Relaxed surfaces of CsNdTe2 (R-3m)

Miller indices refer to the conventional cell with roughly a = 4.6 Å, c = 27.1 Å. A slab's termination, or an adsorbate's site, needn't be the most stable one. Unless it was free, the lattice is the bulk crystal's, which may come from another functional.

A (10-14) slab (5 Cs, 5 Nd and 10 Te atoms), relaxed in r2SCAN+rVV10:
20
Lattice="4.5835 0 0 0 10.3107 0 0 0 30.4756" pbc="T T F"
Cs 2.292 4.074 8.074
Te 0 7.128 8.092
Te 0 1.083 8.58
Nd 2.292 9.162 8.646
Te 2.292 9.211 11.689
Nd 0 1.134 11.77
Cs 0 6.215 11.792
Te 2.292 3.29 12.015
Te 0 0.935 14.965
Nd 2.292 3.118 15.238
Cs 2.292 8.273 15.238
Te 0 5.3 15.51
Te 2.292 2.945 18.461
Cs 0 0.021 18.683
Nd 0 5.102 18.705
Te 2.292 7.336 18.787
Nd 2.292 7.384 21.83
Te 0 5.153 21.896
Cs 2.292 2.161 22.402
Te 0 9.418 22.384

A (10-17) slab (12 Cs, 12 Nd and 24 Te atoms), relaxed in r2SCAN+rVV10:
48
Lattice="9.167 0 0 -2.2918 12.8095 0 0 0 32.8322" pbc="T T F"
Cs 6.873 12.413 8.085
Te 0.015 9.876 9.175
Te 4.569 9.872 9.176
Te -0.002 5.632 9.788
Te 4.585 5.664 9.799
Nd 2.287 7.766 9.803
Nd 6.88 7.774 9.829
Cs 2.338 2.882 10.831
Cs 6.828 2.876 10.817
Te 0 0.113 11.855
Te 4.583 0.097 11.905
Nd 0.013 10.767 12.224
Nd 4.57 10.765 12.221
Te 2.29 8.578 12.736
Te 6.877 8.593 12.757
Cs -0.002 5.718 13.655
Cs 4.585 5.73 13.666
Te 2.293 2.949 14.687
Te 6.873 2.947 14.674
Nd -0.002 0.78 15.023
Nd 4.585 0.767 15.023
Te -0.009 11.41 15.357
Te 4.593 11.407 15.355
Cs 2.289 8.613 16.408
Cs 6.878 8.608 16.424
Te 0.009 5.811 17.475
Te 4.574 5.814 17.477
Nd 2.294 3.632 17.81
Nd 6.873 3.644 17.809
Te -0.002 1.462 18.145
Te 4.585 1.464 18.158
Cs 0.002 11.502 19.177
Cs 4.582 11.491 19.166
Te 2.29 8.628 20.075
Te 6.877 8.643 20.096
Nd -0.013 6.454 20.608
Nd 4.597 6.455 20.611
Te 6.876 4.314 20.927
Te 2.292 4.298 20.977
Cs -0.046 1.529 22.001
Cs 4.631 1.536 22.015
Nd 2.287 9.446 23.003
Nd 6.88 9.455 23.029
Te 0.002 11.588 23.045
Te 4.582 11.557 23.033
Te -0.015 7.345 23.658
Te 4.598 7.349 23.656
Cs 2.294 4.807 24.747

A (0001) slab (4 Cs, 4 Nd and 8 Te atoms), relaxed in r2SCAN+rVV10:
16
Lattice="4.5835 0 0 0 7.9389 0 0 0 34.0773" pbc="T T F"
Cs 0 7.933 8.461
Te 0 2.681 10.777
Te 2.292 6.585 10.804
Nd 2.292 1.35 12.55
Nd 0 5.268 12.583
Te 0 7.938 14.321
Te 2.292 3.97 14.353
Cs 2.292 6.639 17.027
Cs 0 2.623 17.05
Te 0 5.292 19.724
Te 2.292 1.324 19.757
Nd 2.292 3.994 21.494
Nd 0 7.912 21.527
Te 0 2.677 23.273
Te 2.292 6.581 23.3
Cs 2.292 1.329 25.616

A (10-11) slab (8 Cs, 8 Nd and 16 Te atoms), relaxed in r2SCAN+rVV10:
32
Lattice="9.2359 0 0 2.2747 8.8803 0 0 0 32.0831" pbc="T T F"
Cs 2.456 8.85 7.861
Te 3.396 1.483 8.913
Te 4.505 5.956 8.93
Nd 5.461 3.344 10.266
Nd 6.617 7.757 10.284
Te 6.978 0.589 11.037
Te 8.047 5.023 11.104
Cs 1.061 2.153 11.887
Cs 2.161 6.483 11.895
Te 4.376 3.599 13.103
Te 5.502 8.066 13.103
Nd 5.786 0.881 14.048
Nd 6.9 5.333 14.055
Te 8.181 2.64 15.123
Te 9.331 7.069 15.103
Cs 2.278 4.143 16.044
Cs 3.409 8.595 16.039
Te 4.467 1.218 16.96
Te 5.591 5.669 16.98
Nd 6.862 2.977 18.035
Nd 8.023 7.405 18.028
Te 8.272 0.259 18.98
Te 9.421 4.672 18.98
Cs 2.351 1.704 20.196
Cs 3.526 6.254 20.188
Te 5.67 3.268 21.046
Te 6.875 7.714 20.979
Nd 7.187 0.513 21.817
Nd 8.306 4.981 21.799
Te 9.252 2.375 23.17
Te 10.418 6.781 23.153
Cs 3.231 3.887 24.222

A (10-14) slab (7 Cs, 7 Nd and 14 Te atoms), relaxed in r2SCAN+rVV10 with the first 6 atoms held:
28
Lattice="4.5835 0 0 0 10.3107 0 0 0 37.2888" pbc="T T F"
Te 0 5.303 15.472
Te 2.292 2.97 18.41
Cs 0 0 18.644
Nd 0 5.155 18.644
Te 2.292 7.341 18.879
Te 0 5.008 21.816
Cs 2.292 4.05 8.034
Te 0 7.109 8.054
Te 0 1.056 8.553
Nd 2.292 9.137 8.63
Nd 0 1.114 11.745
Te 2.292 9.19 11.679
Cs 0 6.199 11.759
Te 2.292 3.271 11.976
Te 0 0.934 14.944
Nd 2.292 3.118 15.203
Cs 2.292 8.273 15.272
Cs 2.292 2.038 22.017
Nd 2.292 7.193 22.086
Te 0 9.377 22.345
Te 2.292 7.039 25.312
Cs 0 4.111 25.53
Nd 0 9.196 25.544
Te 2.292 1.12 25.61
Nd 2.292 1.173 28.658
Te 0 9.254 28.736
Te 0 3.202 29.234
Cs 2.292 6.261 29.255
